Relaxed surfaces of Nb3BiTe3 (P63/m)

Miller indices refer to the conventional cell with roughly a = 10.8 Å, c = 3.7 Å. A slab's termination, or an adsorbate's site, needn't be the most stable one. Unless it was free, the lattice is the bulk crystal's, which may come from another functional.

A (10-10) slab with BiNbTe beyond the crystal's formula (Bi4Nb10Te10), relaxed in r2SCAN+rVV10:
24
Lattice="3.7425 0 0 0 10.6689 0 0 0 28.2089" pbc="T T F"
Te 0.936 3.433 7.394
Bi 2.807 0.21 7.556
Te 2.807 6.889 7.963
Nb 0.936 8.85 8.695
Nb 2.807 4.207 9.303
Nb 0.936 1.598 9.478
Nb 2.807 7.817 10.635
Bi 0.936 5.575 11.043
Te 0.936 9.842 11.238
Te 2.807 2.358 11.369
Nb 2.807 4.688 13.141
Te 2.807 7.458 13.609
Te 0.936 3.211 14.6
Nb 0.936 5.981 15.068
Te 0.936 8.311 16.84
Te 2.807 0.827 16.971
Bi 2.807 5.094 17.166
Nb 0.936 2.852 17.574
Nb 2.807 9.071 18.731
Nb 0.936 6.462 18.906
Nb 2.807 1.819 19.514
Te 0.936 3.78 20.246
Bi 0.936 10.459 20.653
Te 2.807 7.236 20.815

A (10-10) slab with Bi2Nb2Te4 beyond the crystal's formula (Bi4Nb8Te10), relaxed in r2SCAN+rVV10:
22
Lattice="3.7425 0 0 0 10.6689 0 0 0 30.1792" pbc="T T F"
Te 2.807 3.229 7.133
Bi 0.936 5.453 7.3
Nb 2.807 4.623 9.586
Te 2.807 7.402 9.827
Te 0.936 3.211 11.034
Nb 0.936 6.031 11.39
Te 0.936 8.519 12.99
Bi 2.807 5.338 13.528
Te 2.807 1.115 13.608
Nb 0.936 3.143 13.993
Nb 2.807 9.17 14.961
Nb 0.936 6.833 15.218
Nb 2.807 2.192 16.186
Te 0.936 4.219 16.572
Bi 0.936 10.665 16.651
Te 2.807 7.484 17.189
Nb 2.807 9.972 18.79
Te 2.807 2.123 19.145
Te 0.936 8.602 20.352
Nb 0.936 0.711 20.593
Bi 2.807 10.55 22.879
Te 0.936 2.106 23.046

A (10-10) slab with Nb2Te4 beyond the crystal's formula (Bi2Nb8Te10), relaxed in r2SCAN+rVV10:
20
Lattice="3.7425 0 0 0 10.6689 0 0 0 29.0698" pbc="T T F"
Te 0.936 4.283 6.904
Nb 2.807 4.616 8.906
Te 2.807 7.305 9.264
Te 0.936 3.195 10.456
Nb 0.936 5.997 10.894
Te 0.936 8.517 12.424
Bi 2.807 5.339 12.996
Te 2.807 1.123 13.055
Nb 0.936 3.157 13.428
Nb 2.807 9.161 14.398
Nb 0.936 6.843 14.672
Nb 2.807 2.178 15.642
Te 0.936 4.212 16.015
Bi 0.936 10.664 16.074
Te 2.807 7.486 16.646
Nb 2.807 10.007 18.176
Te 2.807 2.139 18.614
Te 0.936 8.698 19.806
Nb 0.936 0.718 20.164
Te 2.807 1.051 22.165
